Relaxed surfaces of ThPa9 (P4/nmm)

Miller indices refer to the conventional cell with roughly a = 3.9 Å, c = 32.5 Å. A slab's termination, or an adsorbate's site, needn't be the most stable one. Unless it was free, the lattice is the bulk crystal's, which may come from another functional.

A (001) slab (18 Pa and 2 Th atoms), relaxed in RPBE:
20
Lattice="3.9829 0 0 0 3.9829 0 0 0 46.371" pbc="T T F"
Th 2.987 2.987 7.823
Pa 0.996 0.996 9.565
Pa 2.987 2.987 11.149
Pa 0.996 0.996 12.746
Pa 2.987 2.987 14.333
Pa 0.996 0.996 15.951
Pa 2.987 2.987 17.566
Pa 0.996 0.996 19.167
Pa 2.987 2.987 20.771
Pa 0.996 0.996 22.379
Pa 2.987 2.987 23.992
Pa 0.996 0.996 25.6
Pa 2.987 2.987 27.204
Pa 0.996 0.996 28.805
Pa 2.987 2.987 30.42
Pa 0.996 0.996 32.038
Pa 2.987 2.987 33.625
Pa 0.996 0.996 35.222
Pa 2.987 2.987 36.806
Th 0.996 0.996 38.548

A (001) slab with O added as an adsorbate (1 O, 36 Pa and 4 Th atoms), relaxed in RPBE with the first 34 atoms held:
41
Lattice="3.9829 3.9829 0 -3.9829 3.9829 0 0 0 46.371" pbc="T T F"
Th -0.996 2.987 6.573
Th 2.987 2.987 6.573
Pa 0.996 0.996 8.315
Pa 0.996 4.979 8.315
Pa -0.996 2.987 9.899
Pa 2.987 2.987 9.899
Pa 0.996 0.996 11.496
Pa 0.996 4.979 11.496
Pa -0.996 2.987 13.083
Pa 2.987 2.987 13.083
Pa 0.996 0.996 14.701
Pa 0.996 4.979 14.701
Pa -0.996 2.987 16.316
Pa 2.987 2.987 16.316
Pa 0.996 0.996 17.917
Pa 0.996 4.979 17.917
Pa -0.996 2.987 19.521
Pa 2.987 2.987 19.521
Pa 0.996 0.996 21.129
Pa 0.996 4.979 21.129
Pa -0.996 2.987 22.742
Pa 2.987 2.987 22.742
Pa 0.996 0.996 24.35
Pa 0.996 4.979 24.35
Pa -0.996 2.987 25.954
Pa 2.987 2.987 25.954
Pa 0.996 0.996 27.555
Pa 0.996 4.979 27.555
Pa -0.996 2.987 29.17
Pa 2.987 2.987 29.17
Pa 0.996 0.996 30.788
Pa 0.996 4.979 30.788
Pa -0.996 2.987 32.375
Pa 2.987 2.987 32.375
Pa -2.979 4.912 33.997
Pa 1.015 5.049 34.001
Pa 2.801 2.966 35.482
Pa -0.842 3.003 35.629
Th -2.967 4.863 37.423
Th 1.024 5.1 37.424
O -0.34 6.977 37.645

A (001) slab with O added as an adsorbate (1 O, 36 Pa and 4 Th atoms), relaxed in RPBE with the first 34 atoms held:
41
Lattice="3.9829 3.9829 0 -3.9829 3.9829 0 0 0 46.371" pbc="T T F"
Th -0.996 2.987 6.573
Th 2.987 2.987 6.573
Pa 0.996 0.996 8.315
Pa 0.996 4.979 8.315
Pa -0.996 2.987 9.899
Pa 2.987 2.987 9.899
Pa 0.996 0.996 11.496
Pa 0.996 4.979 11.496
Pa -0.996 2.987 13.083
Pa 2.987 2.987 13.083
Pa 0.996 0.996 14.701
Pa 0.996 4.979 14.701
Pa -0.996 2.987 16.316
Pa 2.987 2.987 16.316
Pa 0.996 0.996 17.917
Pa 0.996 4.979 17.917
Pa -0.996 2.987 19.521
Pa 2.987 2.987 19.521
Pa 0.996 0.996 21.129
Pa 0.996 4.979 21.129
Pa -0.996 2.987 22.742
Pa 2.987 2.987 22.742
Pa 0.996 0.996 24.35
Pa 0.996 4.979 24.35
Pa -0.996 2.987 25.954
Pa 2.987 2.987 25.954
Pa 0.996 0.996 27.555
Pa 0.996 4.979 27.555
Pa -0.996 2.987 29.17
Pa 2.987 2.987 29.17
Pa 0.996 0.996 30.788
Pa 0.996 4.979 30.788
Pa -0.996 2.987 32.375
Pa 2.987 2.987 32.375
Pa 0.976 0.976 34.022
Pa 1.077 5.06 34.024
Pa 2.68 2.68 35.471
Pa -0.876 3.107 35.71
Th 1.077 5.06 37.416
Th 0.852 0.852 37.544
O 3.251 3.251 37.597

A (001) slab with O added as an adsorbate (1 O, 36 Pa and 4 Th atoms), relaxed in RPBE with the first 34 atoms held:
41
Lattice="3.9829 3.9829 0 -3.9829 3.9829 0 0 0 46.371" pbc="T T F"
Th -0.996 2.987 6.573
Th 2.987 2.987 6.573
Pa 0.996 0.996 8.315
Pa 0.996 4.979 8.315
Pa -0.996 2.987 9.899
Pa 2.987 2.987 9.899
Pa 0.996 0.996 11.496
Pa 0.996 4.979 11.496
Pa -0.996 2.987 13.083
Pa 2.987 2.987 13.083
Pa 0.996 0.996 14.701
Pa 0.996 4.979 14.701
Pa -0.996 2.987 16.316
Pa 2.987 2.987 16.316
Pa 0.996 0.996 17.917
Pa 0.996 4.979 17.917
Pa -0.996 2.987 19.521
Pa 2.987 2.987 19.521
Pa 0.996 0.996 21.129
Pa 0.996 4.979 21.129
Pa -0.996 2.987 22.742
Pa 2.987 2.987 22.742
Pa 0.996 0.996 24.35
Pa 0.996 4.979 24.35
Pa -0.996 2.987 25.954
Pa 2.987 2.987 25.954
Pa 0.996 0.996 27.555
Pa 0.996 4.979 27.555
Pa -0.996 2.987 29.17
Pa 2.987 2.987 29.17
Pa 0.996 0.996 30.788
Pa 0.996 4.979 30.788
Pa -0.996 2.987 32.375
Pa 2.987 2.987 32.375
Pa 0.996 0.996 33.978
Pa 0.996 4.979 33.978
Pa -0.996 2.987 35.385
Pa 2.987 2.987 35.627
Th 0.996 0.996 37.388
Th 0.996 4.979 37.388
O -0.996 2.987 37.518

A (001) slab (36 Pa and 4 Th atoms), relaxed in RPBE with the first 34 atoms held:
40
Lattice="3.9829 3.9829 0 -3.9829 3.9829 0 0 0 46.371" pbc="T T F"
Th -0.996 2.987 6.573
Th 2.987 2.987 6.573
Pa 0.996 0.996 8.315
Pa 0.996 4.979 8.315
Pa -0.996 2.987 9.899
Pa 2.987 2.987 9.899
Pa 0.996 0.996 11.496
Pa 0.996 4.979 11.496
Pa -0.996 2.987 13.083
Pa 2.987 2.987 13.083
Pa 0.996 0.996 14.701
Pa 0.996 4.979 14.701
Pa -0.996 2.987 16.316
Pa 2.987 2.987 16.316
Pa 0.996 0.996 17.917
Pa 0.996 4.979 17.917
Pa -0.996 2.987 19.521
Pa 2.987 2.987 19.521
Pa 0.996 0.996 21.129
Pa 0.996 4.979 21.129
Pa -0.996 2.987 22.742
Pa 2.987 2.987 22.742
Pa 0.996 0.996 24.35
Pa 0.996 4.979 24.35
Pa -0.996 2.987 25.954
Pa 2.987 2.987 25.954
Pa 0.996 0.996 27.555
Pa 0.996 4.979 27.555
Pa -0.996 2.987 29.17
Pa 2.987 2.987 29.17
Pa 0.996 0.996 30.788
Pa 0.996 4.979 30.788
Pa -0.996 2.987 32.375
Pa 2.987 2.987 32.375
Pa -2.988 4.976 33.975
Pa 0.997 4.981 33.975
Pa -0.99 2.989 35.565
Pa 2.982 2.986 35.565
Th -2.988 4.975 37.301
Th 0.997 4.982 37.3
